Relaxed structures from a DFT study of a free-standing (101) film of 6 cation layers cut from anatase (I41/amd) TiO2; 2×1 cell, bare

They can include metastable forms, forms that only their symmetry keeps from distorting, and reference structures, such as a clean host or a free molecule. Many lattices were held, and may come from another functional. Learned potentials proposed many of the starting structures, and made any amorphous part.

A film (48 O and 24 Ti atoms), relaxed in r2SCAN+rVV10:
72
Lattice="7.5494 0 0 1.8873 5.1251 0 0 0 33.8" pbc="T T F"
O 3.774 3.193 6.993
O 7.549 3.193 6.993
O 3.774 0.175 7.647
O 7.549 0.175 7.647
Ti 3.774 4.79 7.862
Ti 7.549 4.79 7.862
O 1.886 1.629 8.394
O 5.661 1.629 8.394
Ti 3.774 2.013 8.406
Ti 7.548 2.013 8.406
O 3.774 3.849 9.365
O 7.548 3.849 9.365
O 3.774 1.599 10.449
O 7.549 1.599 10.449
Ti 3.773 3.346 11.298
Ti 7.548 3.346 11.298
O 1.886 3.752 11.375
O 5.661 3.752 11.375
O 1.887 0.121 11.924
O 5.661 0.121 11.924
Ti 3.774 0.494 12.008
Ti 7.549 0.494 12.008
O 3.774 2.301 12.835
O 7.549 2.301 12.835
O 3.775 0.108 13.966
O 7.549 0.108 13.966
Ti 3.775 1.905 14.766
Ti 7.55 1.905 14.766
O 1.887 2.293 14.87
O 5.662 2.293 14.87
O 3.775 3.777 15.43
O 7.549 3.777 15.43
Ti 1.887 4.156 15.536
Ti 5.662 4.156 15.536
O 3.774 0.843 16.329
O 7.549 0.843 16.329
O 1.887 3.782 17.471
O 5.661 3.782 17.471
Ti 3.774 0.469 18.265
Ti 7.548 0.469 18.264
O 1.887 0.848 18.371
O 5.661 0.848 18.371
O 3.774 2.333 18.93
O 7.549 2.333 18.93
Ti 1.887 2.72 19.034
Ti 5.661 2.72 19.034
O 1.887 4.517 19.834
O 5.661 4.517 19.834
O 1.887 2.324 20.964
O 5.662 2.324 20.964
Ti 1.887 4.131 21.792
Ti 5.661 4.131 21.792
O 3.774 4.504 21.876
O 7.549 4.503 21.876
O 3.774 0.873 22.425
O 7.549 0.873 22.425
Ti 1.887 1.279 22.502
Ti 5.662 1.279 22.503
O 1.887 3.026 23.351
O 5.662 3.026 23.351
O 1.887 0.776 24.435
O 5.662 0.776 24.435
Ti 1.887 2.611 25.394
Ti 5.661 2.611 25.395
O 3.774 2.996 25.405
O 7.549 2.996 25.405
Ti 3.774 4.959 25.938
Ti 7.549 4.959 25.938
O 1.887 4.449 26.153
O 5.661 4.449 26.153
O 1.887 1.432 26.807
O 5.661 1.432 26.807
